Relaxed surfaces of YSc4O (Cmcm)

Miller indices refer to the conventional cell with roughly a = 5.0 Å, b = 15.6 Å, c = 6.4 Å. A slab's termination, or an adsorbate's site, needn't be the most stable one. Unless it was free, the lattice is the bulk crystal's, which may come from another functional.

A (100) slab (10 O, 40 Sc and 10 Y atoms), relaxed in r2SCAN:
60
Lattice="6.4023 0 0 0 15.6113 0 0 0 25.3859" pbc="T T F"
Y 1.601 3.16 7.264
Y 4.802 12.451 7.264
Sc 4.802 3.278 7.761
O 1.601 7.81 7.764
O 4.802 7.801 7.764
Sc 1.601 12.333 7.761
Sc 3.202 6.321 7.902
Sc 6.401 6.321 7.902
Sc 0.001 9.291 7.902
Sc 3.2 9.291 7.902
Sc 4.802 0.068 8.048
Sc 1.601 15.544 8.048
Sc 1.601 4.528 9.992
Sc 4.802 11.084 9.992
Sc 3.208 1.542 10.153
Sc 6.396 1.542 10.153
Sc 1.601 7.692 10.246
Sc 4.802 7.92 10.246
Sc 0.007 14.069 10.153
Sc 3.195 14.069 10.153
O 1.601 0.018 10.282
Y 4.802 4.613 10.313
Y 1.601 10.999 10.313
O 4.802 15.594 10.282
Sc 1.601 0.03 12.693
Sc 4.802 3.02 12.693
Y 1.601 3.306 12.693
Sc 0 6.282 12.693
Sc 3.201 6.282 12.693
O 1.601 7.769 12.693
O 4.802 7.842 12.693
Sc 0 9.329 12.693
Sc 3.201 9.329 12.693
Y 4.802 12.305 12.693
Sc 1.601 12.591 12.693
Sc 4.802 15.581 12.693
O 1.601 0.018 15.103
Y 4.802 4.613 15.073
Sc 1.601 7.692 15.14
Sc 4.802 7.92 15.14
Y 1.601 10.999 15.073
O 4.802 15.594 15.103
Sc 3.208 1.542 15.233
Sc 6.396 1.542 15.233
Sc 0.007 14.069 15.233
Sc 3.195 14.069 15.233
Sc 1.601 4.528 15.394
Sc 4.802 11.084 15.394
Sc 4.802 0.068 17.338
Sc 1.601 15.544 17.338
Sc 3.202 6.321 17.484
Sc 6.401 6.321 17.484
Sc 0.001 9.291 17.484
Sc 3.2 9.291 17.484
Sc 4.802 3.278 17.625
O 1.601 7.81 17.622
O 4.802 7.801 17.622
Sc 1.601 12.333 17.625
Y 1.601 3.16 18.122
Y 4.802 12.451 18.122

A (021) slab (6 O, 24 Sc and 6 Y atoms), relaxed in r2SCAN:
36
Lattice="5.043 0 0 -2.5215 10.0954 0 0 0 28.5244" pbc="T T F"
Y 0 6.75 7.369
Sc 2.521 8.981 7.982
O 0 0.981 8.137
Sc 2.521 0.884 8.316
Sc 0 3.06 8.495
Sc 2.521 5.348 8.596
Sc 0 8.564 10.03
Sc 0 0.764 10.37
Sc 2.521 2.996 10.542
O 0 3.002 10.595
Sc 0 5.194 10.741
Y 2.521 7.503 10.97
Y 2.521 0.493 12.589
Sc 0 2.875 12.779
O 0 5.036 12.998
Sc 2.521 4.988 13.047
Sc 0 7.196 13.302
Sc 2.521 9.439 13.569
Sc 2.521 2.632 14.955
Sc 0 4.874 15.223
O 0 7.034 15.526
Sc 2.521 7.083 15.477
Sc 0 9.196 15.745
Y 0 1.482 15.935
Y 2.521 4.568 17.554
Sc 0 6.876 17.783
O 0 9.068 17.93
Sc 2.521 9.074 17.983
Sc 2.521 1.211 18.155
Sc 0 3.506 18.494
Sc 2.521 6.722 19.928
Sc 0 9.011 20.029
Sc 0 1.091 20.208
O 2.521 0.994 20.387
Sc 2.521 3.09 20.542
Y 0 5.321 21.155

A (110) slab (12 O, 48 Sc and 12 Y atoms), relaxed in r2SCAN:
72
Lattice="6.4023 0 0 0 16.4056 0 0 0 29.7388" pbc="T T F"
Sc 4.802 12.643 7.916
Sc 1.601 15.926 8.212
Sc 4.802 16.105 8.252
Y 1.601 3 8.35
Y 1.601 11.533 8.568
Sc 4.802 2.997 8.777
Sc 3.208 5.856 9.818
Sc 6.395 5.856 9.818
Sc 3.22 14.174 9.967
Sc 6.383 14.174 9.967
O 1.601 7.321 10.132
O 4.802 7.314 10.126
O 1.601 15.61 10.36
O 4.802 15.641 10.428
Sc 3.204 0.728 10.605
Sc 6.4 0.728 10.605
Sc 0.01 8.73 10.594
Sc 3.191 8.73 10.594
Y 4.802 11.639 11.044
Sc 1.601 3.598 11.361
Sc 1.601 11.758 11.531
Y 4.802 3.595 11.612
Sc 1.601 6.538 12.525
Sc 4.802 6.702 12.565
Sc 1.601 14.866 12.551
Sc 4.802 14.962 12.596
Sc 4.802 9.653 13.333
Sc 4.802 1.446 13.461
Y 1.601 1.58 13.495
Y 1.601 9.638 13.519
Sc 0.009 12.633 14.286
Sc 3.192 12.633 14.286
Sc 0.004 4.431 14.428
Sc 3.197 4.431 14.428
O 1.601 14.083 14.779
O 4.802 14.076 14.754
O 1.601 5.882 14.985
O 4.802 5.875 14.96
Sc 3.205 15.527 15.311
Sc 6.398 15.527 15.311
Sc 3.21 7.325 15.453
Sc 6.393 7.325 15.453
Y 4.802 1.972 16.244
Y 4.802 10.32 16.22
Sc 1.601 2.106 16.278
Sc 1.601 10.305 16.406
Sc 1.601 4.996 17.143
Sc 4.802 5.092 17.188
Sc 1.601 13.256 17.174
Sc 4.802 13.42 17.214
Y 1.601 16.363 18.126
Sc 4.802 8.2 18.208
Sc 4.802 16.359 18.377
Y 1.601 8.319 18.695
Sc 0.002 2.824 19.134
Sc 3.199 2.824 19.134
Sc 3.212 11.228 19.145
Sc 6.392 11.228 19.145
O 1.601 4.317 19.311
O 4.802 4.348 19.379
O 1.601 12.644 19.612
O 4.802 12.637 19.607
Sc 0.019 5.784 19.772
Sc 3.182 5.784 19.772
Sc 0.007 14.102 19.921
Sc 3.194 14.102 19.921
Sc 1.601 0.555 20.962
Y 4.802 8.425 21.171
Y 4.802 0.552 21.389
Sc 1.601 3.853 21.486
Sc 4.802 4.031 21.527
Sc 1.601 7.315 21.822

A (150) slab (8 O, 32 Sc and 8 Y atoms), relaxed in r2SCAN with the first 22 atoms held:
48
Lattice="6.4023 0 0 0 14.8282 0 0 0 25.8723" pbc="T T F"
Y 4.802 13.126 11.514
Sc 1.601 4.251 11.55
Sc 3.22 7.227 11.567
Sc 6.383 7.227 11.567
Sc 4.802 10.194 11.569
Sc 1.601 13.209 11.649
Sc 0.019 1.348 11.651
Sc 3.182 1.348 11.651
Sc 4.802 4.324 11.668
Y 1.601 10.277 11.703
O 4.802 2.13 12.913
O 1.601 2.158 12.959
Sc 3.22 2.94 14.221
Sc 6.383 2.94 14.221
Sc 4.802 5.907 14.224
Y 4.802 8.838 14.169
Sc 1.601 14.792 14.205
Sc 4.802 0.036 14.322
Sc 1.601 8.922 14.303
Sc 0.019 11.889 14.306
Sc 3.182 11.889 14.306
Y 1.601 5.99 14.358
O 1.601 10.309 8.672
Sc 4.802 14.319 8.73
Y 4.802 2.539 8.759
Sc 1.601 2.841 8.882
Sc 0.02 5.583 9.07
Sc 3.182 5.583 9.07
Sc 1.601 8.334 9.08
Sc 0.002 11.426 9.084
Sc 3.199 11.426 9.084
Y 1.601 14.688 9.054
Sc 4.802 8.277 9.184
O 4.802 6.316 10.339
O 1.601 6.356 10.377
O 1.601 12.8 15.533
O 4.802 12.76 15.496
Sc 1.601 10.839 16.688
Y 4.802 4.428 16.819
Sc 3.203 7.69 16.788
Sc 6.4 7.69 16.788
Sc 4.802 10.782 16.793
Sc 3.221 13.533 16.802
Sc 6.383 13.533 16.802
Sc 4.802 1.446 16.99
Y 1.601 1.749 17.113
Sc 1.601 4.796 17.142
O 4.802 8.807 17.2
